Relaxed structures: Fm-3m Li2Se(111) on Cmc21 Ag5SbS4(110)

4 cells of Li2Se(111) on 1 of Ag5SbS4(110), with [1-21] along [1-10]; the film is strained by +1.9% and −0.1% in the plane and −0.2% along its normal. The learned potential PET-MAD placed the film on the substrate, for up to three pairs of terminations. DFT then relaxed up to 6 Å on each side of the interface, with the rest of the substrate held and the rest of the film rigid, and the same atoms of each slab alone.

The interface (40 Ag, 48 Li, 32 S, 8 Sb and 24 Se atoms), relaxed in r2SCAN+rVV10:
152
Lattice="7.2866 0 0 0 8.5809 0 0 0 61.44" pbc="T T F"
S 1.92 7.111 6.844
Ag 4.087 6.183 7.077
S 6.182 5.131 7.377
Ag 6.967 7.244 8.51
Ag 2.856 8.447 8.53
Ag 1.976 5.632 8.911
Sb 5.66 3.694 9.249
S 7.092 0.343 10.356
Ag 2.178 3.043 10.45
S 4.014 5.085 10.467
S 3.413 0.966 10.565
S 0.245 4.56 10.611
Ag 5.295 7.206 10.894
Sb 1.726 8.024 11.613
Ag 5.451 1.287 12.211
Ag 0.45 2.977 12.65
Ag 3.688 4.242 12.864
Ag 6.634 5.687 12.97
S 1.46 0.867 13.591
S 4.864 7.349 13.607
S 5.526 3.059 14.026
S 1.643 5.157 14.042
Ag 3.756 1.396 14.663
Ag 6.702 8.533 14.769
Ag 2.587 7.235 15.094
Ag 5.048 5.687 15.479
Sb 1.331 3.683 15.98
Ag 5.16 2.945 16.721
S 2.955 0.312 17.006
S 6.516 0.867 17.122
S 7.001 5.157 17.094
S 3.275 4.603 17.209
Ag 1.069 7.235 17.494
Sb 4.898 7.973 18.235
Ag 1.182 1.396 18.736
Ag 3.643 2.945 19.121
Ag 6.814 4.242 19.446
Ag 2.473 5.687 19.552
S 4.586 0.867 20.174
S 0.703 7.349 20.189
S 1.366 3.059 20.608
S 4.769 5.157 20.624
Ag 6.882 1.396 21.245
Ag 2.542 8.533 21.351
Ag 5.713 7.235 21.676
Ag 0.887 5.687 22.061
Sb 4.457 3.683 22.562
Ag 1 2.945 23.303
S 6.081 0.312 23.589
S 2.355 0.867 23.704
S 2.84 5.157 23.676
S 6.401 4.603 23.791
Ag 4.195 7.235 24.076
Sb 0.738 7.973 24.817
Ag 4.308 1.396 25.318
Ag 6.769 2.945 25.703
Ag 2.653 4.242 26.028
Ag 5.599 5.687 26.134
S 0.426 0.867 26.756
S 3.829 7.349 26.771
S 4.492 3.059 27.19
S 0.609 5.157 27.206
Ag 2.722 1.396 27.827
Ag 5.636 0.028 27.892
Ag 1.619 7.272 28.174
Ag 3.865 5.533 28.55
Sb 0.302 3.752 29.191
Ag 4.044 2.919 29.975
S 1.825 0.292 30.209
S 5.906 5.325 30.157
S 5.304 0.781 30.305
S 2.233 4.641 30.424
Ag 7.175 7.374 30.366
Sb 3.7 7.965 31.551
Ag 7.211 1.352 31.898
Ag 6.125 4.153 32.205
Ag 2.413 2.908 32.271
S 3.262 0.846 33.415
S 0.229 2.987 33.705
Ag 5.251 2.068 34.095
Li 3.594 0.238 35.907
Li 0.156 2.494 36.062
Li 3.675 4.646 36.145
Li 0.087 6.753 36.114
Se 4.915 6.757 36.746
Se 1.247 0.314 36.846
Se 4.892 2.469 36.768
Se 1.298 4.646 36.879
Li 6.104 0.306 37.652
Li 2.457 2.441 37.698
Li 6.154 4.633 37.668
Li 2.487 6.788 37.719
Li 1.266 0.318 39.399
Li 4.92 2.465 39.419
Li 1.29 4.626 39.415
Li 4.919 6.758 39.368
Se 6.118 0.325 40.251
Se 2.491 2.467 40.267
Se 6.122 4.611 40.251
Se 2.494 6.766 40.282
Li 3.693 0.325 41.116
Li 0.05 2.47 41.116
Li 3.693 4.615 41.116
Li 0.05 6.76 41.116
Li 6.126 0.323 42.835
Li 2.483 2.468 42.835
Li 6.126 4.614 42.835
Li 2.483 6.759 42.835
Se 3.694 0.324 43.69
Se 0.051 2.469 43.69
Se 3.694 4.614 43.69
Se 0.051 6.76 43.69
Li 1.264 0.325 44.545
Li 4.907 2.47 44.545
Li 1.264 4.615 44.545
Li 4.907 6.76 44.545
Li 3.697 0.323 46.264
Li 0.054 2.468 46.264
Li 3.697 4.614 46.264
Li 0.054 6.759 46.264
Se 1.266 0.324 47.12
Se 4.909 2.469 47.12
Se 1.266 4.614 47.12
Se 4.909 6.76 47.12
Li 6.122 0.325 47.975
Li 2.479 2.47 47.975
Li 6.122 4.615 47.975
Li 2.479 6.76 47.975
Li 1.268 0.323 49.694
Li 4.912 2.468 49.694
Li 1.268 4.614 49.694
Li 4.912 6.759 49.694
Se 6.123 0.324 50.53
Se 2.48 2.469 50.53
Se 6.123 4.614 50.53
Se 2.48 6.759 50.53
Li 3.69 0.324 51.394
Li 0.047 2.469 51.394
Li 3.69 4.614 51.394
Li 0.047 6.76 51.394
Li 6.122 0.328 53.088
Li 2.478 2.473 53.088
Li 6.122 4.618 53.088
Li 2.478 6.764 53.088
Se 3.696 0.325 53.976
Se 0.052 2.47 53.976
Se 3.696 4.615 53.976
Se 0.052 6.761 53.976
Li 1.261 0.327 54.627
Li 4.904 2.472 54.627
Li 1.261 4.618 54.627
Li 4.904 6.763 54.627

The strained slab of Fm-3m Li2Se(111) alone (48 Li and 24 Se atoms), relaxed in r2SCAN+rVV10:
72
Lattice="7.2866 0 0 0 8.5809 0 0 0 32" pbc="T T F"
Li 3.709 0.329 6.787
Li 0.07 2.471 6.793
Li 3.711 4.62 6.787
Li 0.069 6.763 6.79
Se 1.276 0.325 7.433
Se 4.92 2.472 7.429
Se 1.276 4.615 7.431
Se 4.92 6.762 7.429
Li 6.129 0.322 8.309
Li 2.493 2.473 8.313
Li 6.132 4.614 8.308
Li 2.492 6.76 8.311
Li 1.282 0.324 10.007
Li 4.927 2.474 10.001
Li 1.28 4.616 10.003
Li 4.927 6.765 10.005
Se 6.135 0.324 10.867
Se 2.492 2.47 10.867
Se 6.136 4.616 10.866
Se 2.493 6.759 10.866
Li 3.7 0.324 11.702
Li 0.057 2.47 11.702
Li 3.7 4.615 11.702
Li 0.057 6.76 11.702
Li 6.133 0.323 13.421
Li 2.49 2.468 13.421
Li 6.133 4.613 13.421
Li 2.49 6.759 13.421
Se 3.702 0.324 14.276
Se 0.058 2.469 14.276
Se 3.702 4.614 14.276
Se 0.058 6.759 14.276
Li 1.271 0.324 15.132
Li 4.915 2.47 15.132
Li 1.271 4.615 15.132
Li 4.915 6.76 15.132
Li 3.704 0.323 16.851
Li 0.061 2.468 16.851
Li 3.704 4.613 16.851
Li 0.061 6.759 16.851
Se 1.273 0.324 17.706
Se 4.916 2.469 17.706
Se 1.273 4.614 17.706
Se 4.916 6.759 17.706
Li 6.129 0.324 18.561
Li 2.486 2.47 18.561
Li 6.129 4.615 18.561
Li 2.486 6.76 18.561
Li 1.275 0.323 20.28
Li 4.919 2.468 20.28
Li 1.275 4.613 20.28
Li 4.919 6.759 20.28
Se 6.13 0.323 21.116
Se 2.487 2.468 21.116
Se 6.13 4.614 21.116
Se 2.487 6.759 21.116
Li 3.697 0.324 21.98
Li 0.054 2.469 21.98
Li 3.697 4.614 21.98
Li 0.054 6.759 21.98
Li 6.129 0.328 23.675
Li 2.486 2.473 23.675
Li 6.129 4.618 23.675
Li 2.486 6.763 23.675
Se 3.703 0.325 24.562
Se 0.059 2.47 24.562
Se 3.703 4.615 24.562
Se 0.059 6.76 24.562
Li 1.268 0.327 25.213
Li 4.912 2.472 25.213
Li 1.268 4.617 25.213
Li 4.912 6.763 25.213
